Relaxed crystal structures

MnFe2Co2 (Cmcm), relaxed in PBE:
{"group": "Cmcm", "cell": {"a": 12.569, "b": 4.294, "c": 3.994}, "sites": [["Mn", "4c", 0, 0.3281, 0.25], ["Fe", "8g", 0.1998, 0.3274, 0.25], ["Co", "8g", 0.3993, 0.3346, 0.25]]}

Sc2TiCo2 (I4/mmm), relaxed in PBE:
{"group": "I4/mmm", "cell": {"a": 3.011, "c": 18.27}, "sites": [["Ti", "2a", 0, 0, 0], ["Sc", "4e", 0, 0, 0.1707], ["Co", "4e", 0, 0, 0.4224]]}

Sc2HfCo2 (I4/mmm), relaxed in PBE:
{"group": "I4/mmm", "cell": {"a": 3.136, "c": 18.055}, "sites": [["Hf", "2a", 0, 0, 0], ["Sc", "4e", 0, 0, 0.175], ["Co", "4e", 0, 0, 0.414]]}
